Relaxed surfaces of TaPt3 (I4/mmm)

Miller indices refer to the conventional cell with roughly a = 3.9 Å, c = 8.1 Å. A slab's termination, or an adsorbate's site, needn't be the most stable one. Unless it was free, the lattice is the bulk crystal's, which may come from another functional.

A (112) slab with CO added as an adsorbate (COPt24Ta8), relaxed in RPBE with the first 16 atoms held:
34
Lattice="4.9487 5.6371 0 -4.9487 5.6371 0 0 0 21.8502" pbc="T T F"
Pt -3.364 5.637 6.125
Pt 1.584 5.637 6.125
Pt -0.814 1.376 6.199
Pt -0.814 4.261 6.199
Pt -0.814 7.013 6.199
Pt -0.814 9.898 6.199
Ta 1.643 2.819 6.394
Ta 1.643 8.456 6.394
Ta -4.903 5.637 8.38
Ta 0.046 5.637 8.38
Pt 0.01 2.819 8.487
Pt -2.451 4.229 8.549
Pt 2.498 4.229 8.549
Pt -2.451 7.045 8.549
Pt 2.498 7.045 8.549
Pt 0.01 8.456 8.487
Pt 0.839 1.398 10.785
Pt 0.835 4.229 10.79
Pt -1.616 5.628 10.849
Pt 0.853 7.044 10.793
Pt 3.328 5.592 10.916
Ta -1.665 8.441 10.935
Pt 0.803 9.845 10.867
Ta -1.652 2.815 10.958
Ta 1.663 5.686 12.949
Ta -3.21 5.692 12.962
Pt -0.756 1.503 13.129
Pt -0.796 7.092 13.13
Pt 1.764 2.861 13.178
Pt -0.78 4.236 13.15
Pt 1.794 8.435 13.21
Pt -0.693 9.946 13.389
C -0.62 10.005 15.263
O -0.62 9.988 16.421

A (112) slab with CO added as an adsorbate (COPt24Ta8), relaxed in RPBE with the first 16 atoms held:
34
Lattice="4.9487 5.6371 0 -4.9487 5.6371 0 0 0 21.8502" pbc="T T F"
Pt -3.364 5.637 6.125
Pt 1.584 5.637 6.125
Pt -0.814 1.376 6.199
Pt -0.814 4.261 6.199
Pt -0.814 7.013 6.199
Pt -0.814 9.898 6.199
Ta 1.643 2.819 6.394
Ta 1.643 8.456 6.394
Ta -4.903 5.637 8.38
Ta 0.046 5.637 8.38
Pt 0.01 2.819 8.487
Pt -2.451 4.229 8.549
Pt 2.498 4.229 8.549
Pt -2.451 7.045 8.549
Pt 2.498 7.045 8.549
Pt 0.01 8.456 8.487
Pt 0.834 1.412 10.81
Pt 0.834 4.225 10.81
Pt 0.832 7.041 10.794
Pt 0.832 9.87 10.794
Ta -1.676 2.818 10.938
Pt -1.62 5.601 10.882
Pt 3.329 5.673 10.882
Ta -1.66 8.456 10.957
Ta 1.666 5.617 12.96
Ta -3.283 5.658 12.961
Pt 1.784 2.819 13.2
Pt -0.799 7.069 13.157
Pt 1.681 8.456 13.162
Pt -0.799 9.841 13.157
Pt -0.803 1.415 13.252
Pt -0.803 4.221 13.251
C -0.85 2.819 14.758
O -0.858 2.817 15.94

A (112) slab with CO added as an adsorbate (COPt24Ta8), relaxed in RPBE with the first 16 atoms held:
34
Lattice="4.9487 5.6371 0 -4.9487 5.6371 0 0 0 21.8502" pbc="T T F"
Pt -3.364 5.637 6.125
Pt 1.584 5.637 6.125
Pt -0.814 1.376 6.199
Pt -0.814 4.261 6.199
Pt -0.814 7.013 6.199
Pt -0.814 9.898 6.199
Ta 1.643 2.819 6.394
Ta 1.643 8.456 6.394
Ta -4.903 5.637 8.38
Ta 0.046 5.637 8.38
Pt 0.01 2.819 8.487
Pt -2.451 4.229 8.549
Pt 2.498 4.229 8.549
Pt -2.451 7.045 8.549
Pt 2.498 7.045 8.549
Pt 0.01 8.456 8.487
Pt 0.848 1.416 10.806
Pt 0.845 4.231 10.799
Pt 3.353 5.637 10.832
Pt 0.845 7.043 10.799
Pt 0.848 9.858 10.806
Pt -1.609 5.637 10.861
Ta -1.657 2.815 10.969
Ta -1.657 8.46 10.969
Ta -3.258 5.637 12.958
Ta 1.702 5.637 13.036
Pt -0.809 1.439 13.145
Pt -0.821 4.192 13.145
Pt -0.821 7.083 13.145
Pt -0.809 9.836 13.146
Pt 1.736 2.796 13.202
Pt 1.736 8.48 13.202
C 1.206 5.648 15.149
O 0.981 5.653 16.282
